Relaxed point defects in RhAsSe (P213)

Each is one defect in a periodic cell, named by the atoms that it adds and removes. Nearby atoms may have rearranged, and its site needn't be the most stable one. Unless it was free, the lattice is the bulk crystal's, which may come from another functional.

One Se vacancy (As24Rh24Se23), relaxed in r2SCAN+rVV10:
71
Lattice="-5.9488 -5.9488 5.9488 -5.9488 5.9488 5.9488 5.9488 0 -23.7953" pbc="T T T"
Rh 2.938 -0.027 -20.782
Se 0.701 -2.261 -18.545
As 2.265 0.713 -18.545
Se 0.7 3.684 -18.538
Rh 0.024 0.035 -17.82
Se 3.678 -0.687 -17.155
As -0.667 -3.664 -17.113
As -0.706 2.277 -17.137
As 0.706 -0.719 -15.584
Rh -0.051 -2.924 -14.857
Rh 2.92 -0.047 -14.865
Rh -0.029 3.016 -14.888
Rh -2.989 -0.026 -14.835
Se -0.698 -5.241 -14.159
As -2.271 -2.27 -14.157
Se -0.685 0.702 -14.173
As -2.276 3.686 -14.169
Se 0.69 -2.267 -12.587
As -3.663 0.734 -12.565
As 2.272 0.696 -12.616
Rh -2.939 -3.001 -11.922
Rh -5.906 0.044 -11.854
Rh 0.031 0.03 -11.868
Rh -2.93 2.991 -11.947
As -0.7 -3.681 -11.184
Se -2.262 -0.692 -11.19
As -0.724 2.264 -11.19
Se -3.683 -3.661 -9.626
As -5.216 -0.665 -9.61
As 0.717 -0.708 -9.631
Rh -0.027 -2.947 -8.952
Rh -0.056 2.983 -8.976
Rh -2.958 -0.051 -8.873
As -2.495 3.457 -8.443
As -2.263 -2.275 -8.22
Se -0.684 0.684 -8.216
As -3.685 0.704 -6.668
Se -5.256 -2.273 -6.635
Rh -2.948 -2.994 -5.981
Rh -2.969 2.922 -6.006
Rh -5.921 0.029 -5.916
Rh 0.035 0.026 -5.917
As -0.722 2.27 -5.26
Se -2.278 -0.693 -5.248
Se -3.674 -3.675 -3.68
As -5.257 -0.72 -3.674
Se -3.674 2.27 -3.674
Rh -3.006 -0.033 -2.941
As -2.272 -2.273 -2.271
Se -6.67 0.67 -2.274
Se -0.698 0.7 -2.268
As -2.272 3.677 -2.273
Se -5.279 -2.278 -0.719
As -3.681 0.704 -0.703
Se -5.243 3.668 -0.694
Rh -2.951 -3.002 -0.026
Rh -5.925 0.025 0.025
Rh -2.933 2.945 -0.024
Se -8.225 -0.72 0.666
Se -2.272 -0.695 0.702
As -6.653 2.269 0.705
Se -3.683 -3.681 2.284
As -5.253 -0.706 2.265
Se -3.663 2.269 2.273
As -5.24 5.248 2.276
Rh -5.984 -2.949 2.943
Rh -8.947 -0.032 2.991
Rh -5.97 3.005 2.951
Se -6.648 0.701 3.669
As -9.626 0.706 5.239
Se -8.222 -0.693 6.646
